Relaxed surfaces of Ca4Lu2O7 (Cmcm)

Miller indices refer to the conventional cell with roughly a = 3.4 Å, b = 10.9 Å, c = 19.9 Å. A slab's termination, or an adsorbate's site, needn't be the most stable one. Unless it was free, the lattice is the bulk crystal's, which may come from another functional.

A (130) slab (24 Ca, 12 Lu and 42 O atoms), relaxed in r2SCAN with the first 36 atoms held:
78
Lattice="7.3993 0 0 0 19.4733 0 0 0 23.4703" pbc="T T F"
Ca 6.543 4.868 10.208
Lu 1.631 12.754 10.226
Lu 1.631 16.456 10.226
O 4.428 3.43 10.52
O 4.428 6.306 10.52
O 6.872 13.167 10.5
O 6.872 16.043 10.5
Lu 2.27 3.017 10.795
Lu 2.27 6.719 10.795
Ca 4.757 14.605 10.813
O 2.445 14.605 10.951
O 0.183 2.161 11.132
O 0.183 7.576 11.132
Ca 5.287 1.49 11.284
Ca 5.287 8.247 11.284
O 3.062 0.781 11.499
O 3.062 8.955 11.499
Ca 0.86 0 11.735
Ca 0.86 9.737 11.735
O 6.058 10.518 11.971
O 6.058 18.692 11.971
Ca 3.833 11.227 12.186
Ca 3.833 17.983 12.186
O 1.538 11.897 12.338
O 1.538 17.312 12.338
O 6.675 4.868 12.519
Ca 4.363 4.868 12.657
Lu 6.85 12.754 12.676
Lu 6.85 16.456 12.676
O 2.248 3.43 12.97
O 2.248 6.306 12.97
O 4.692 13.167 12.95
O 4.692 16.043 12.95
Lu 0.09 3.017 13.244
Lu 0.09 6.719 13.244
Ca 2.577 14.605 13.263
O 3.596 4.868 7.738
Ca 1.196 4.868 7.951
O 6.606 3.412 8.307
O 6.606 6.324 8.307
Lu 4.476 3.046 8.431
Lu 4.476 6.69 8.431
Ca 0.08 1.481 8.804
O 2.372 2.131 8.752
O 2.372 7.605 8.752
Ca 0.08 8.256 8.804
O 5.254 0.752 9.04
O 5.254 8.985 9.04
Ca 3.063 9.753 9.26
Ca 3.063 19.457 9.26
O 0.883 10.619 9.516
O 0.883 18.591 9.516
Ca 6.006 11.223 9.72
Ca 6.006 17.987 9.72
O 3.677 11.936 9.943
O 3.677 17.274 9.943
O 1.449 4.868 10.132
O 0.271 14.605 13.339
O 5.443 2.2 13.528
O 5.443 7.537 13.528
Ca 3.114 1.486 13.75
Ca 3.114 8.251 13.75
O 0.837 0.882 13.954
O 0.837 8.855 13.954
Ca 6.057 0.016 14.211
Ca 6.057 9.721 14.211
O 3.866 10.488 14.431
O 3.866 18.721 14.431
Ca 1.641 11.217 14.666
O 6.747 11.868 14.718
O 6.747 17.342 14.718
Ca 1.641 17.993 14.666
Lu 4.644 12.783 15.039
Lu 4.644 16.427 15.039
O 2.514 13.149 15.163
O 2.514 16.061 15.163
Ca 0.525 14.605 15.519
O 5.524 14.605 15.733

A (130) slab (24 Ca, 12 Lu and 42 O atoms), relaxed in r2SCAN with the first 46 atoms held:
78
Lattice="7.3993 0 0 0 19.4733 0 0 0 23.4703" pbc="T T F"
O 3.596 4.868 6.488
Ca 1.196 4.868 6.701
O 6.606 3.412 7.057
O 6.606 6.324 7.057
Lu 4.476 3.046 7.181
Lu 4.476 6.69 7.181
O 2.372 2.131 7.502
O 2.372 7.605 7.502
Ca 0.08 1.481 7.554
Ca 0.08 8.256 7.554
O 5.254 0.752 7.79
O 5.254 8.985 7.79
Ca 3.063 9.753 8.01
Ca 3.063 19.457 8.01
O 0.883 10.619 8.266
O 0.883 18.591 8.266
Ca 6.006 11.223 8.47
Ca 6.006 17.987 8.47
O 3.677 11.936 8.693
O 3.677 17.274 8.693
O 1.449 4.868 8.882
Ca 6.543 4.868 8.958
Lu 1.631 12.754 8.976
Lu 1.631 16.456 8.976
O 4.428 3.43 9.27
O 4.428 6.306 9.27
O 6.872 13.167 9.25
O 6.872 16.043 9.25
Lu 2.27 3.017 9.545
Lu 2.27 6.719 9.545
Ca 4.757 14.605 9.563
O 2.445 14.605 9.701
O 0.183 2.161 9.882
O 0.183 7.576 9.882
Ca 5.287 1.49 10.034
Ca 5.287 8.247 10.034
O 3.062 0.781 10.249
O 3.062 8.955 10.249
Ca 0.86 0 10.485
Ca 0.86 9.737 10.485
O 6.058 10.518 10.721
O 6.058 18.692 10.721
Ca 3.833 11.227 10.936
Ca 3.833 17.983 10.936
O 1.538 11.897 11.088
O 1.538 17.312 11.088
Ca 4.268 4.868 11.402
Lu 6.86 12.739 11.401
Lu 6.86 16.471 11.401
O 6.638 4.868 11.489
O 2.284 3.354 11.685
O 2.284 6.383 11.685
O 4.703 13.194 11.666
O 4.703 16.016 11.666
Lu 0.093 2.901 11.916
Lu 0.093 6.836 11.916
Ca 2.589 14.605 12.005
O 0.273 14.605 12.058
O 5.457 2.094 12.252
O 5.457 7.643 12.252
Ca 3.143 1.447 12.503
Ca 3.143 8.29 12.503
O 0.854 0.84 12.688
O 0.854 8.897 12.688
Ca 6.066 9.756 12.973
Ca 6.066 19.454 12.973
O 3.878 10.522 13.183
O 3.878 18.688 13.183
Ca 1.647 11.237 13.417
Ca 1.647 17.973 13.417
O 6.759 11.895 13.466
O 6.759 17.315 13.466
Lu 4.651 12.796 13.764
Lu 4.651 16.414 13.764
O 2.526 13.158 13.897
O 2.526 16.052 13.897
Ca 0.505 14.605 14.241
O 5.53 14.605 14.481

A (130) slab with F added as an adsorbate (24 Ca, 1 F, 12 Lu and 42 O atoms, net moment 1 μB), relaxed in r2SCAN with the first 46 atoms held:
79
Lattice="7.3993 0 0 0 19.4733 0 0 0 23.4703" pbc="T T F"
O 3.596 4.868 6.488
Ca 1.196 4.868 6.701
O 6.606 3.412 7.057
O 6.606 6.324 7.057
Lu 4.476 3.046 7.181
Lu 4.476 6.69 7.181
O 2.372 2.131 7.502
O 2.372 7.605 7.502
Ca 0.08 1.481 7.554
Ca 0.08 8.256 7.554
O 5.254 0.752 7.79
O 5.254 8.985 7.79
Ca 3.063 9.753 8.01
Ca 3.063 19.457 8.01
O 0.883 10.619 8.266
O 0.883 18.591 8.266
Ca 6.006 11.223 8.47
Ca 6.006 17.987 8.47
O 3.677 11.936 8.693
O 3.677 17.274 8.693
O 1.449 4.868 8.882
Ca 6.543 4.868 8.958
Lu 1.631 12.754 8.976
Lu 1.631 16.456 8.976
O 4.428 3.43 9.27
O 4.428 6.306 9.27
O 6.872 13.167 9.25
O 6.872 16.043 9.25
Lu 2.27 3.017 9.545
Lu 2.27 6.719 9.545
Ca 4.757 14.605 9.563
O 2.445 14.605 9.701
O 0.183 2.161 9.882
O 0.183 7.576 9.882
Ca 5.287 1.49 10.034
Ca 5.287 8.247 10.034
O 3.062 0.781 10.249
O 3.062 8.955 10.249
Ca 0.86 0 10.485
Ca 0.86 9.737 10.485
O 6.058 10.518 10.721
O 6.058 18.692 10.721
Ca 3.833 11.227 10.936
Ca 3.833 17.983 10.936
O 1.538 11.897 11.088
O 1.538 17.312 11.088
O 6.503 4.87 11.197
Ca 4.209 4.872 11.357
Lu 6.859 12.725 11.377
Lu 6.861 16.482 11.378
O 2.284 3.338 11.676
O 2.284 6.399 11.675
O 4.702 13.197 11.666
O 4.702 16.013 11.666
Lu 0.057 3.136 12.019
Lu 0.056 6.609 12.021
O 0.258 14.604 12.036
Ca 2.573 14.602 11.962
O 5.495 2.089 12.29
O 5.492 7.649 12.288
Ca 3.123 1.467 12.508
Ca 3.124 8.269 12.508
O 0.931 0.652 12.752
O 0.928 9.079 12.751
Ca 6.106 0.005 12.976
Ca 6.105 9.732 12.977
O 3.899 10.64 13.228
O 3.9 18.57 13.228
Ca 1.635 11.224 13.416
Ca 1.636 17.982 13.415
F 0.29 4.875 13.466
O 6.773 11.959 13.482
O 6.772 17.255 13.479
Lu 4.695 12.778 13.748
Lu 4.694 16.427 13.747
O 2.508 13.269 13.918
O 2.511 15.938 13.915
Ca 0.377 14.593 14.216
O 5.502 14.605 14.509

A (130) slab with F added as an adsorbate (24 Ca, 1 F, 12 Lu and 42 O atoms, net moment 1 μB), relaxed in r2SCAN with the first 46 atoms held:
79
Lattice="7.3993 0 0 0 19.4733 0 0 0 23.4703" pbc="T T F"
O 3.596 4.868 6.488
Ca 1.196 4.868 6.701
O 6.606 3.412 7.057
O 6.606 6.324 7.057
Lu 4.476 3.046 7.181
Lu 4.476 6.69 7.181
O 2.372 2.131 7.502
O 2.372 7.605 7.502
Ca 0.08 1.481 7.554
Ca 0.08 8.256 7.554
O 5.254 0.752 7.79
O 5.254 8.985 7.79
Ca 3.063 9.753 8.01
Ca 3.063 19.457 8.01
O 0.883 10.619 8.266
O 0.883 18.591 8.266
Ca 6.006 11.223 8.47
Ca 6.006 17.987 8.47
O 3.677 11.936 8.693
O 3.677 17.274 8.693
O 1.449 4.868 8.882
Ca 6.543 4.868 8.958
Lu 1.631 12.754 8.976
Lu 1.631 16.456 8.976
O 4.428 3.43 9.27
O 4.428 6.306 9.27
O 6.872 13.167 9.25
O 6.872 16.043 9.25
Lu 2.27 3.017 9.545
Lu 2.27 6.719 9.545
Ca 4.757 14.605 9.563
O 2.445 14.605 9.701
O 0.183 2.161 9.882
O 0.183 7.576 9.882
Ca 5.287 1.49 10.034
Ca 5.287 8.247 10.034
O 3.062 0.781 10.249
O 3.062 8.955 10.249
Ca 0.86 0 10.485
Ca 0.86 9.737 10.485
O 6.058 10.518 10.721
O 6.058 18.692 10.721
Ca 3.833 11.227 10.936
Ca 3.833 17.983 10.936
O 1.538 11.897 11.088
O 1.538 17.312 11.088
Ca 4.254 4.844 11.414
Lu 6.877 12.776 11.381
Lu 6.815 16.497 11.378
O 6.632 4.872 11.514
O 4.718 13.22 11.643
O 2.274 3.356 11.686
O 2.271 6.413 11.699
O 4.695 16.061 11.729
Lu 0.078 2.871 11.934
Lu 0.079 6.838 11.922
O 0.283 14.622 12.034
Ca 2.62 14.752 11.973
O 5.458 2.068 12.285
O 5.459 7.69 12.266
Ca 3.147 1.438 12.496
Ca 3.125 8.316 12.511
O 0.832 0.81 12.718
O 0.859 8.961 12.7
Ca 6.068 9.795 12.975
O 3.766 18.709 13.052
O 3.849 10.648 13.214
Ca 6.009 19.424 13.211
Ca 1.635 11.354 13.412
O 6.91 17.172 13.43
Ca 1.628 18.051 13.391
O 6.75 11.94 13.461
Lu 4.717 12.883 13.739
O 2.545 13.376 13.902
O 2.539 16.011 13.976
Lu 4.748 16.586 13.953
Ca 0.357 14.887 14.209
O 5.513 14.672 14.523
F 5.25 18.209 15.255

A (130) slab with F added as an adsorbate (24 Ca, 1 F, 12 Lu and 42 O atoms, net moment 0.9 μB), relaxed in r2SCAN with the first 46 atoms held:
79
Lattice="7.3993 0 0 0 19.4733 0 0 0 23.4703" pbc="T T F"
O 3.596 4.868 6.488
Ca 1.196 4.868 6.701
O 6.606 3.412 7.057
O 6.606 6.324 7.057
Lu 4.476 3.046 7.181
Lu 4.476 6.69 7.181
O 2.372 2.131 7.502
O 2.372 7.605 7.502
Ca 0.08 1.481 7.554
Ca 0.08 8.256 7.554
O 5.254 0.752 7.79
O 5.254 8.985 7.79
Ca 3.063 9.753 8.01
Ca 3.063 19.457 8.01
O 0.883 10.619 8.266
O 0.883 18.591 8.266
Ca 6.006 11.223 8.47
Ca 6.006 17.987 8.47
O 3.677 11.936 8.693
O 3.677 17.274 8.693
O 1.449 4.868 8.882
Ca 6.543 4.868 8.958
Lu 1.631 12.754 8.976
Lu 1.631 16.456 8.976
O 4.428 3.43 9.27
O 4.428 6.306 9.27
O 6.872 13.167 9.25
O 6.872 16.043 9.25
Lu 2.27 3.017 9.545
Lu 2.27 6.719 9.545
Ca 4.757 14.605 9.563
O 2.445 14.605 9.701
O 0.183 2.161 9.882
O 0.183 7.576 9.882
Ca 5.287 1.49 10.034
Ca 5.287 8.247 10.034
O 3.062 0.781 10.249
O 3.062 8.955 10.249
Ca 0.86 0 10.485
Ca 0.86 9.737 10.485
O 6.058 10.518 10.721
O 6.058 18.692 10.721
Ca 3.833 11.227 10.936
Ca 3.833 17.983 10.936
O 1.538 11.897 11.088
O 1.538 17.312 11.088
Lu 6.858 12.72 11.372
Lu 6.856 16.473 11.379
O 6.629 4.867 11.57
O 2.174 6.39 11.639
O 2.23 3.306 11.735
O 4.703 13.201 11.668
O 4.699 16.01 11.664
Lu 0.056 2.931 11.922
Ca 4.109 4.97 11.883
Lu 0.06 6.829 11.918
O 0.256 14.601 12.033
Ca 2.567 14.595 11.959
O 5.527 7.783 12.213
O 5.463 2.018 12.291
Ca 3.127 1.435 12.513
O 0.883 0.7 12.722
Ca 3.203 8.039 12.707
O 0.903 9.013 12.754
Ca 6.084 9.778 12.99
Ca 6.077 19.436 12.988
O 3.87 18.564 13.228
O 3.917 10.687 13.275
Ca 1.656 11.175 13.404
Ca 1.621 17.949 13.415
O 6.802 11.998 13.495
O 6.757 17.26 13.473
F 3.848 6.089 13.755
Lu 4.686 12.783 13.752
Lu 4.685 16.412 13.751
O 2.503 13.253 13.912
O 2.508 15.922 13.911
Ca 0.366 14.501 14.214
O 5.498 14.605 14.523

A (130) slab (24 Ca, 12 Lu and 42 O atoms), relaxed in HSE06+D4 with the first 46 atoms held:
78
Lattice="7.3993 0 0 0 19.4733 0 0 0 23.4703" pbc="T T F"
O 3.596 4.868 6.488
Ca 1.196 4.868 6.701
O 6.606 3.412 7.057
O 6.606 6.324 7.057
Lu 4.476 3.046 7.181
Lu 4.476 6.69 7.181
O 2.372 2.131 7.502
O 2.372 7.605 7.502
Ca 0.08 1.481 7.554
Ca 0.08 8.256 7.554
O 5.254 0.752 7.79
O 5.254 8.985 7.79
Ca 3.063 9.753 8.01
Ca 3.063 19.457 8.01
O 0.883 10.619 8.266
O 0.883 18.591 8.266
Ca 6.006 11.223 8.47
Ca 6.006 17.987 8.47
O 3.677 11.936 8.693
O 3.677 17.274 8.693
O 1.449 4.868 8.882
Ca 6.543 4.868 8.958
Lu 1.631 12.754 8.976
Lu 1.631 16.456 8.976
O 4.428 3.43 9.27
O 4.428 6.306 9.27
O 6.872 13.167 9.25
O 6.872 16.043 9.25
Lu 2.27 3.017 9.545
Lu 2.27 6.719 9.545
Ca 4.757 14.605 9.563
O 2.445 14.605 9.701
O 0.183 2.161 9.882
O 0.183 7.576 9.882
Ca 5.287 1.49 10.034
Ca 5.287 8.247 10.034
O 3.062 0.781 10.249
O 3.062 8.955 10.249
Ca 0.86 0 10.485
Ca 0.86 9.737 10.485
O 6.058 10.518 10.721
O 6.058 18.692 10.721
Ca 3.833 11.227 10.936
Ca 3.833 17.983 10.936
O 1.538 11.897 11.088
O 1.538 17.312 11.088
Ca 4.266 4.868 11.394
Lu 6.861 12.74 11.402
Lu 6.861 16.47 11.402
O 6.629 4.868 11.493
O 2.287 3.349 11.686
O 2.287 6.387 11.686
O 4.702 13.189 11.658
O 4.702 16.021 11.658
Lu 0.091 2.897 11.918
Lu 0.091 6.839 11.918
Ca 2.591 14.605 11.999
O 0.283 14.605 12.06
O 5.458 2.083 12.247
O 5.458 7.653 12.247
Ca 3.143 1.441 12.49
Ca 3.143 8.296 12.49
O 0.853 0.836 12.682
O 0.853 8.9 12.682
Ca 6.064 9.759 12.958
Ca 6.064 19.451 12.958
O 3.872 10.517 13.173
O 3.872 18.693 13.173
Ca 1.646 11.238 13.403
Ca 1.646 17.972 13.403
O 6.755 11.883 13.46
O 6.755 17.327 13.46
Lu 4.651 12.794 13.761
Lu 4.651 16.416 13.761
O 2.523 13.156 13.89
O 2.523 16.054 13.89
Ca 0.523 14.605 14.231
O 5.536 14.605 14.47

A (130) slab with F added as an adsorbate (24 Ca, 1 F, 12 Lu and 42 O atoms, net moment 1 μB), relaxed in HSE06+D4 with the first 46 atoms held:
79
Lattice="7.3993 0 0 0 19.4733 0 0 0 23.4703" pbc="T T F"
O 3.596 4.868 6.488
Ca 1.196 4.868 6.701
O 6.606 3.412 7.057
O 6.606 6.324 7.057
Lu 4.476 3.046 7.181
Lu 4.476 6.69 7.181
O 2.372 2.131 7.502
O 2.372 7.605 7.502
Ca 0.08 1.481 7.554
Ca 0.08 8.256 7.554
O 5.254 0.752 7.79
O 5.254 8.985 7.79
Ca 3.063 9.753 8.01
Ca 3.063 19.457 8.01
O 0.883 10.619 8.266
O 0.883 18.591 8.266
Ca 6.006 11.223 8.47
Ca 6.006 17.987 8.47
O 3.677 11.936 8.693
O 3.677 17.274 8.693
O 1.449 4.868 8.882
Ca 6.543 4.868 8.958
Lu 1.631 12.754 8.976
Lu 1.631 16.456 8.976
O 4.428 3.43 9.27
O 4.428 6.306 9.27
O 6.872 13.167 9.25
O 6.872 16.043 9.25
Lu 2.27 3.017 9.545
Lu 2.27 6.719 9.545
Ca 4.757 14.605 9.563
O 2.445 14.605 9.701
O 0.183 2.161 9.882
O 0.183 7.576 9.882
Ca 5.287 1.49 10.034
Ca 5.287 8.247 10.034
O 3.062 0.781 10.249
O 3.062 8.955 10.249
Ca 0.86 0 10.485
Ca 0.86 9.737 10.485
O 6.058 10.518 10.721
O 6.058 18.692 10.721
Ca 3.833 11.227 10.936
Ca 3.833 17.983 10.936
O 1.538 11.897 11.088
O 1.538 17.312 11.088
O 6.489 4.869 11.196
Ca 4.2 4.868 11.333
Lu 6.857 12.724 11.368
Lu 6.858 16.486 11.368
O 2.282 3.328 11.678
O 2.282 6.409 11.678
O 4.697 13.197 11.662
O 4.697 16.012 11.661
Ca 2.567 14.603 11.929
Lu 0.047 3.134 12.007
Lu 0.048 6.605 12.008
O 0.259 14.605 12.025
O 5.498 2.064 12.288
O 5.499 7.674 12.289
Ca 3.113 1.46 12.494
Ca 3.113 8.276 12.494
O 0.942 0.605 12.754
O 0.942 9.131 12.754
Ca 6.113 9.741 12.967
Ca 6.112 19.47 12.966
O 3.899 10.688 13.238
O 3.898 18.521 13.238
Ca 1.636 11.242 13.397
Ca 1.635 17.969 13.397
F 0.272 4.869 13.468
O 6.779 11.975 13.481
O 6.779 17.234 13.481
Lu 4.707 12.789 13.744
Lu 4.708 16.422 13.743
O 2.502 13.365 13.926
O 2.5 15.845 13.925
Ca 0.357 14.604 14.198
O 5.514 14.605 14.524
